Crystal record: Cs2SrSnTe4 (I-42m)

Cs2SrSnTe4 was modelled from Rb2SrSnTe4 (I-42m; itself a constructed crystal) by replacing Rb by Cs.

The geometry is from HSE06 (our DFT code, 420 eV cutoff) under symmetry constraints. Single-point runs followed with MS2 (GPAW). Values from r2SCAN (our DFT code) and the machine-learned potential PET-MAD-S 1.6 follow a separate relaxation.

Computing times, on virtual CPUs of a shared Intel Xeon server
Method | k-points | One run
HSE06 (our DFT code) | 3×3×3 | 1.9 min on 2 CPUs
r2SCAN (our DFT code) | 4×4×4 | 2.4 min on 1 CPU
MS2 (GPAW) | 4×4×4 | not given
MS1 (VASP) | 4×4×4 | not given
HSE12s (our DFT code) | 3×3×3 | 1.7 min on 2 CPUs
PET-MAD-S 1.6 | n/a | under 1 s on 1 CPU
One run is the wall time to compute the 8-atom cell from scratch, at fixed geometry with those k-points, plus any analysis of its bands, orbitals and charges, which differs between methods. Semilocal runs correct the energies, forces and stresses of HSE06 (our DFT code) and HSE12s (our DFT code) for a coarse k-mesh, and a single run's time leaves them out.

Spin-orbit coupling is left out of the properties listed below, though the crystal holds Te.

The crystal is tetragonal (I-42m). Its primitive cell in POSCAR format:
Cs2SrSnTe4
1.0
-4.6487 4.6487 4.0563
4.6487 -4.6487 4.0563
4.6487 4.6487 -4.0563
Cs Sr Sn Te
2 1 1 4
Direct
0 0.5 0.5
0.5 0 0.5
0 0 0
0.5 0.5 0
0.4624 0.1253 0
0.8747 0.8747 0.3371
0.1253 0.4624 0
0.5376 0.5376 0.6629

Sr has 4 Te at 3.25 Å; Sn has 4 Te at 2.78 Å.

Property | Method and value
Band gap (eV) | HSE06 gives 2.17, r2SCAN gives 1.66, MS2 gives 1.76
Formation energy (eV/atom) | HSE06 gives −1.073, r2SCAN gives −1.139, PET-MAD-S 1.6 gives −1.149
Volume per atom (Å³) | HSE06 gives 43.83, r2SCAN gives 43.45, PET-MAD-S 1.6 gives 43.06
Bulk modulus (GPa) | PET-MAD-S 1.6 gives 15
Harmonic-mean electron mass (m_e) | r2SCAN gives 0.488
Harmonic-mean hole mass (m_e) | r2SCAN gives 0.70
Shear modulus (GPa) | PET-MAD-S 1.6 gives 6
Debye temperature from elasticity (K) | PET-MAD-S 1.6 gives 105

In HSE06 the gap is indirect.

At 0 K, HSE06 finds no imaginary vibration at the zone centre, though PET-MAD-S 1.6 finds it unstable, with imaginary vibration in a supercell of 64 atoms (down to 26i cm⁻¹).